Relaxed structures: Fd-3m Ti2C(110) on Pm-3m BaZrO3(110)

1 cell of Ti2C(110) on 2 of BaZrO3(110), with [1-10] along [1-10]; the film is strained by −2.6% and −2.6% in the plane and +1.9% along its normal. The learned potential PET-MAD placed the film on the substrate, for up to three pairs of terminations. DFT then relaxed up to 6 Å on each side of the interface, with the rest of the substrate held and the rest of the film rigid, and the same atoms of each slab alone.

The interface (14 Ba, 16 C, 42 O, 32 Ti and 14 Zr atoms), relaxed in r2SCAN+rVV10:
118
Lattice="0 5.9322 0 -8.3894 0 0 0 0 46.08" pbc="T T F"
O -6.289 4.788 6.665
O -2.095 4.788 6.665
O -8.386 2.798 7.606
O -4.192 2.798 7.606
Ba -8.388 0.053 7.659
Ba -4.193 0.053 7.659
Zr -6.291 3.191 7.731
Zr -2.096 3.191 7.731
O -6.291 1.334 9.053
O -2.096 1.334 9.053
O -6.294 4.259 9.379
O -2.099 4.259 9.379
Zr -6.292 0.036 10.662
Zr -2.097 0.036 10.662
Ba -4.194 2.973 10.709
Ba 0.001 2.973 10.709
O -4.194 5.914 10.661
O 0.001 5.914 10.661
O -6.292 1.483 12.161
O -2.097 1.483 12.161
O -6.292 4.449 12.161
O -2.097 4.449 12.161
Ba -4.195 0 13.644
Ba 0 0 13.644
Zr -6.292 2.966 13.644
O -4.195 2.966 13.644
Zr -2.097 2.966 13.644
O 0 2.966 13.644
O -6.292 1.483 15.127
O -2.097 1.483 15.127
O -6.292 4.449 15.127
O -2.097 4.449 15.127
Zr -6.292 0 16.61
O -4.195 0 16.61
Zr -2.097 0 16.61
O 0 0 16.61
Ba -4.195 2.966 16.61
Ba 0 2.966 16.61
O -6.292 1.483 18.093
O -2.097 1.483 18.093
O -6.292 4.449 18.093
O -2.097 4.449 18.093
Ba -4.195 0 19.576
Ba 0 0 19.576
Zr -6.292 2.966 19.576
O -4.195 2.966 19.576
Zr -2.097 2.966 19.576
O 0 2.966 19.576
O -6.292 1.483 21.059
O -2.097 1.483 21.059
O -6.292 4.449 21.059
O -2.097 4.449 21.059
Zr -6.265 0.001 22.539
O 0 0 22.47
Ba 0 2.966 22.508
Zr -2.124 5.931 22.539
O -4.195 -0.001 22.566
Ba -4.195 2.966 22.57
O -6.41 1.547 23.99
O -1.979 4.384 23.99
O -1.999 1.408 24.083
O -6.391 4.523 24.083
Ba 0 0 25.082
O -4.195 2.967 25.28
Zr -6.222 2.91 25.593
Zr -2.167 3.021 25.593
O 0 2.965 25.788
Ba -4.194 5.932 25.767
C -6.301 1.466 27.231
O -2.104 1.537 27.221
O -6.285 4.394 27.221
C -2.087 4.465 27.232
Ti -0.022 1.606 27.489
Ti -8.367 4.325 27.489
Ti -6.313 0.025 28.666
Ti -6.219 2.89 28.721
Ti -2.17 3.041 28.721
Ti -2.076 5.906 28.666
C 0 5.931 28.801
C 0 2.965 28.916
Ti -8.335 1.458 30.297
C -6.262 1.452 30.282
C -2.127 4.478 30.282
Ti -0.053 4.472 30.297
Ti -4.227 1.479 30.434
Ti -4.162 4.451 30.435
Ti -6.271 0.057 31.864
Ti -6.274 2.891 31.86
C -4.194 2.965 31.879
Ti -2.115 3.039 31.859
C -4.195 5.931 31.882
Ti -2.118 5.874 31.864
Ti -4.218 1.482 33.325
Ti -4.17 4.449 33.327
C -6.292 1.481 33.423
C -2.097 4.449 33.421
Ti -8.365 1.484 33.519
Ti -0.022 4.447 33.52
Ti -6.295 0.061 34.967
Ti -6.294 2.906 34.966
Ti -2.096 3.028 34.965
C -0.001 2.964 34.953
Ti -2.098 5.871 34.964
C -0.001 5.931 34.952
Ti -8.373 1.484 36.404
Ti -0.023 4.449 36.401
C -6.303 1.481 36.512
C -2.089 4.447 36.513
Ti -4.221 1.484 36.593
Ti -4.169 4.45 36.593
Ti -6.315 0.063 38.028
Ti -6.314 2.91 38.02
Ti -2.076 3.029 38.028
Ti -2.076 5.873 38.025
C -4.195 2.964 38.075
C -4.2 5.931 38.075
Ti -4.25 1.48 39.447
Ti -4.134 4.447 39.447

The strained slab of Fd-3m Ti2C(110) alone (16 C and 32 Ti atoms), relaxed in r2SCAN+rVV10:
48
Lattice="0 5.9322 0 -8.3894 0 0 0 0 25.6" pbc="T T F"
C -6.471 1.477 6.694
C -1.912 4.442 6.695
Ti -0.007 1.478 6.816
Ti -8.376 4.444 6.816
Ti -6.243 0.091 8.123
Ti -6.243 2.863 8.122
Ti -2.139 3.057 8.123
Ti -2.14 5.829 8.122
C -8.386 2.961 8.199
C -8.386 5.927 8.199
Ti -8.379 1.478 9.67
C -6.284 1.478 9.7
C -2.098 4.444 9.7
Ti -0.003 4.444 9.67
Ti -4.2 1.477 9.849
Ti -4.182 4.443 9.849
Ti -6.279 0.062 11.273
Ti -6.279 2.893 11.274
C -4.191 2.961 11.294
Ti -2.102 3.029 11.273
C -4.191 5.926 11.293
Ti -2.102 5.859 11.272
Ti -4.215 1.477 12.737
Ti -4.166 4.444 12.738
C -6.288 1.476 12.834
C -2.093 4.445 12.832
Ti -8.361 1.48 12.931
Ti -0.019 4.443 12.932
Ti -6.292 0.057 14.378
Ti -6.29 2.901 14.378
C -8.387 2.96 14.364
Ti -2.092 3.023 14.377
C -8.386 5.927 14.363
Ti -2.094 5.867 14.376
Ti -8.369 1.479 15.815
Ti -0.019 4.445 15.813
C -6.299 1.476 15.924
C -2.086 4.443 15.924
Ti -4.217 1.48 16.005
Ti -4.165 4.446 16.005
Ti -6.311 0.059 17.439
Ti -6.311 2.906 17.432
Ti -2.072 3.025 17.439
Ti -2.073 5.869 17.437
C -4.191 2.96 17.486
C -4.196 5.926 17.486
Ti -4.247 1.476 18.858
Ti -4.131 4.442 18.858

The interface (14 Ba, 16 C, 42 O, 32 Ti and 14 Zr atoms), relaxed in r2SCAN+rVV10:
118
Lattice="0 5.9322 0 -8.3894 0 0 0 0 46.08" pbc="T T F"
O -6.289 4.788 6.648
O -2.095 4.788 6.648
Ba -8.388 0.053 7.643
Ba -4.193 0.053 7.643
O -8.386 2.798 7.59
O -4.192 2.798 7.59
Zr -6.291 3.191 7.715
Zr -2.096 3.191 7.715
O -6.291 1.334 9.036
O -2.096 1.334 9.036
O -6.294 4.259 9.362
O -2.099 4.259 9.362
Zr -6.292 0.036 10.646
Zr -2.097 0.036 10.646
O -4.194 5.914 10.645
O 0.001 5.914 10.645
Ba -4.194 2.973 10.692
Ba 0.001 2.973 10.692
O -6.292 1.483 12.144
O -2.097 1.483 12.144
O -6.292 4.449 12.144
O -2.097 4.449 12.144
Ba -4.195 0 13.627
Ba 0 0 13.627
Zr -6.292 2.966 13.627
O -4.195 2.966 13.627
Zr -2.097 2.966 13.627
O 0 2.966 13.627
O -6.292 1.483 15.11
O -2.097 1.483 15.11
O -6.292 4.449 15.11
O -2.097 4.449 15.11
Zr -6.292 0 16.593
O -4.195 0 16.593
Zr -2.097 0 16.593
O 0 0 16.593
Ba -4.195 2.966 16.593
Ba 0 2.966 16.593
O -6.292 1.483 18.076
O -2.097 1.483 18.076
O -6.292 4.449 18.076
O -2.097 4.449 18.076
Ba -4.195 0 19.559
Ba 0 0 19.559
Zr -6.292 2.966 19.559
O -4.195 2.966 19.559
Zr -2.097 2.966 19.559
O 0 2.966 19.559
O -6.292 1.483 21.042
O -2.097 1.483 21.042
O -6.292 4.449 21.042
O -2.097 4.449 21.042
O -8.379 0.017 22.522
Zr -6.32 -0.001 22.515
Ba -4.176 2.971 22.485
O -4.198 5.929 22.451
Zr -2.061 5.93 22.525
Ba -0.044 2.964 22.561
O -6.205 1.505 24.029
O -2.215 1.537 23.962
O -6.183 4.463 24.05
O -2.137 4.497 24.027
Ba -4.148 0 25.052
O 0 2.929 25.342
Zr -6.39 2.959 25.503
Zr -2.072 2.892 25.607
O -4.227 3.013 25.729
Ba -0.08 5.879 25.846
C -2.159 1.412 27.175
O -6.351 4.384 27.173
O -2.156 4.371 27.182
Ti -4.241 1.572 27.42
Ti -4.24 4.281 27.455
Ti -2.075 2.845 28.695
Ti -6.329 5.793 28.707
C -4.262 5.886 28.744
Ti -2.186 5.91 28.654
Ti -6.367 2.973 28.77
C -4.218 2.931 28.875
Ti -4.198 1.419 30.237
C -2.109 1.404 30.243
C -6.352 4.416 30.267
Ti -4.272 4.426 30.263
Ti -0.059 1.425 30.362
Ti -0.025 4.391 30.406
Ti -2.118 0.013 31.816
Ti -2.117 2.836 31.814
C -0.038 2.905 31.84
Ti -6.348 2.98 31.828
Ti -6.353 5.821 31.832
C -0.042 5.881 31.839
Ti -0.066 1.427 33.285
Ti -0.017 4.394 33.286
C -2.14 1.426 33.382
C -6.334 4.395 33.38
Ti -4.213 1.429 33.479
Ti -4.26 4.392 33.48
Ti -2.142 0.005 34.923
C -4.238 2.91 34.91
Ti -2.141 2.853 34.923
Ti -6.331 2.975 34.938
Ti -6.333 5.817 34.937
C -4.236 5.875 34.909
Ti -4.254 4.394 36.344
Ti -4.221 1.428 36.36
C -2.143 1.426 36.461
Ti -0.058 1.429 36.539
C -6.316 4.393 36.501
Ti -0.014 4.396 36.549
Ti -2.155 0.022 37.979
Ti -2.157 2.838 37.976
C -0.033 2.908 38.007
C -0.034 5.879 38.006
Ti -6.29 2.991 38.071
Ti -6.289 5.798 38.068
Ti -0.127 1.428 39.381
Ti -8.377 4.396 39.428
C -6.458 4.393 39.462

The strained slab of Fd-3m Ti2C(110) alone (16 C and 32 Ti atoms), relaxed in r2SCAN+rVV10:
48
Lattice="0 5.9322 0 -8.3894 0 0 0 0 25.6" pbc="T T F"
C -2.291 1.47 6.685
Ti -4.222 1.47 6.77
Ti -4.2 4.436 6.782
Ti -2.088 0.069 8.091
Ti -2.088 2.871 8.091
Ti -6.341 3.05 8.131
Ti -6.341 5.822 8.131
C -4.22 2.955 8.164
C -4.22 5.918 8.165
Ti -4.199 1.47 9.629
Ti -4.236 4.436 9.622
C -2.102 1.47 9.664
C -6.31 4.436 9.688
Ti -0.025 1.47 9.804
Ti -0.009 4.436 9.818
Ti -2.107 0.056 11.237
Ti -2.107 2.884 11.238
Ti -6.325 5.856 11.25
C -0.022 2.95 11.261
Ti -6.326 3.017 11.25
C -0.022 5.922 11.261
Ti -0.047 1.47 12.704
Ti -8.388 4.437 12.705
C -2.121 1.468 12.801
C -6.315 4.437 12.799
Ti -4.194 1.472 12.898
Ti -4.241 4.435 12.899
Ti -2.123 0.048 14.342
Ti -2.122 2.895 14.342
C -4.219 2.953 14.329
C -4.217 5.918 14.328
Ti -6.312 3.018 14.356
Ti -6.314 5.859 14.356
Ti -4.202 1.47 15.779
Ti -4.235 4.437 15.763
C -2.124 1.469 15.879
C -6.297 4.435 15.92
Ti -0.039 1.471 15.958
Ti -8.384 4.438 15.968
Ti -2.136 0.065 17.398
Ti -2.138 2.881 17.394
C -0.014 2.95 17.426
C -0.015 5.921 17.425
Ti -6.271 3.034 17.489
Ti -6.27 5.84 17.486
Ti -0.108 1.47 18.8
Ti -8.357 4.438 18.846
C -6.44 4.435 18.88

The interface (14 Ba, 16 C, 42 O, 32 Ti and 14 Zr atoms), relaxed in r2SCAN+rVV10:
118
Lattice="0 5.9322 0 -8.3894 0 0 0 0 46.08" pbc="T T F"
O -6.289 4.788 6.559
O -2.095 4.788 6.559
O -8.386 2.798 7.5
O -4.192 2.798 7.5
Ba -8.388 0.053 7.553
Ba -4.193 0.053 7.553
Zr -6.291 3.191 7.625
Zr -2.096 3.191 7.625
O -6.291 1.334 8.947
O -2.096 1.334 8.947
O -6.294 4.259 9.273
O -2.099 4.259 9.273
Zr -6.292 0.036 10.557
Zr -2.097 0.036 10.557
Ba -4.194 2.973 10.603
Ba 0.001 2.973 10.603
O -4.194 5.914 10.555
O 0.001 5.914 10.555
O -6.292 1.483 12.055
O -2.097 1.483 12.055
O -6.292 4.449 12.055
O -2.097 4.449 12.055
Ba -4.195 0 13.538
Ba 0 0 13.538
Zr -6.292 2.966 13.538
O -4.195 2.966 13.538
Zr -2.097 2.966 13.538
O 0 2.966 13.538
O -6.292 1.483 15.021
O -2.097 1.483 15.021
O -6.292 4.449 15.021
O -2.097 4.449 15.021
Zr -6.292 0 16.504
O -4.195 0 16.504
Zr -2.097 0 16.504
O 0 0 16.504
Ba -4.195 2.966 16.504
Ba 0 2.966 16.504
O -6.292 1.483 17.987
O -2.097 1.483 17.987
O -6.292 4.449 17.987
O -2.097 4.449 17.987
Ba -4.195 0 19.47
Ba 0 0 19.47
Zr -6.292 2.966 19.47
O -4.195 2.966 19.47
Zr -2.097 2.966 19.47
O 0 2.966 19.47
O -6.292 1.483 20.953
O -2.097 1.483 20.953
O -6.292 4.449 20.953
O -2.097 4.449 20.953
Zr -6.333 0.001 22.445
O -4.201 0.011 22.401
Zr -2.071 0.001 22.416
O 0 0.009 22.378
Ba -8.343 2.965 22.436
Ba -4.207 2.965 22.424
O -6.239 4.347 23.844
O -2.129 1.449 23.949
O -2.097 4.412 23.858
O -6.277 1.397 24.037
Ba -4.288 5.899 25.066
O -8.352 2.872 25.347
Zr -1.974 2.979 25.314
O -4.164 3.05 25.411
Zr -6.297 3.039 25.495
Ba -0.009 0.004 25.8
O -6.333 4.661 26.723
O -2.242 4.527 26.771
Ti -3.834 3.009 27.458
Ti -3.395 0.094 27.615
Ti -5.979 4.414 28.636
Ti -5.89 1.618 28.893
C -3.893 4.548 28.93
Ti -1.733 4.574 28.857
Ti -1.69 1.529 28.988
C -3.798 1.57 28.954
Ti -3.861 3.07 30.349
C -1.698 0.046 30.435
Ti -3.784 0.082 30.398
C -5.938 3.051 30.364
Ti -8.016 0.054 30.509
Ti -7.993 3.031 30.516
C -8.001 1.545 31.975
Ti -1.691 1.473 31.975
Ti -5.924 1.625 31.951
Ti -5.93 4.449 31.952
C -8.007 4.508 31.976
Ti -1.693 4.574 31.97
Ti -8.025 0.06 33.421
Ti -7.977 3.027 33.423
C -1.709 0.059 33.519
C -5.904 3.028 33.517
Ti -3.783 0.062 33.616
Ti -3.83 3.025 33.617
C -3.809 1.542 35.045
C -3.807 4.509 35.044
Ti -1.712 1.486 35.068
Ti -5.902 1.605 35.069
Ti -5.902 4.451 35.069
Ti -1.714 4.572 35.069
Ti -3.796 0.06 36.484
Ti -3.822 3.026 36.481
C -1.719 0.06 36.623
C -5.896 3.026 36.625
Ti -8.014 0.061 36.659
Ti -7.992 3.028 36.66
C -8.004 1.542 38.12
C -8.005 4.509 38.12
Ti -1.745 1.453 38.176
Ti -5.875 1.637 38.181
Ti -5.875 4.417 38.179
Ti -1.743 4.603 38.177
Ti -8.009 0.06 39.525
Ti -8.007 3.029 39.523
C -1.518 0.059 39.605
C -6.107 3.023 39.606

The strained slab of Fd-3m Ti2C(110) alone (16 C and 32 Ti atoms), relaxed in r2SCAN+rVV10:
48
Lattice="0 5.9322 0 -8.3894 0 0 0 0 25.6" pbc="T T F"
Ti -3.749 0.12 6.742
Ti -3.961 3.086 6.742
Ti -1.74 1.523 8.111
C -3.857 1.603 8.127
Ti -5.973 1.686 8.112
Ti -5.972 4.489 8.112
C -3.855 4.57 8.127
Ti -1.739 4.652 8.111
Ti -3.816 0.121 9.581
Ti -3.896 3.087 9.581
C -1.743 0.121 9.653
C -5.969 3.087 9.653
Ti -8.047 0.121 9.774
Ti -8.055 3.087 9.774
Ti -1.743 1.532 11.212
C -8.051 1.604 11.23
Ti -5.969 1.675 11.211
Ti -5.969 4.499 11.21
C -8.051 4.57 11.229
Ti -1.743 4.641 11.211
Ti -8.075 0.121 12.672
Ti -8.026 3.088 12.674
C -1.759 0.12 12.77
C -5.954 3.088 12.768
Ti -3.832 0.123 12.867
Ti -3.879 3.086 12.868
Ti -1.762 1.546 14.319
C -3.858 1.603 14.296
Ti -5.951 1.666 14.32
Ti -5.952 4.512 14.32
C -3.857 4.57 14.295
Ti -1.764 4.632 14.32
Ti -3.845 0.121 15.735
Ti -3.872 3.087 15.732
Ti -8.063 0.121 15.91
C -1.769 0.121 15.874
Ti -8.041 3.088 15.911
C -5.945 3.086 15.876
Ti -1.794 1.514 17.427
C -8.053 1.603 17.371
Ti -5.925 1.697 17.432
Ti -5.924 4.477 17.43
C -8.054 4.57 17.371
Ti -1.792 4.664 17.428
Ti -8.059 0.121 18.776
Ti -8.056 3.09 18.774
C -1.568 0.12 18.856
C -6.157 3.084 18.857
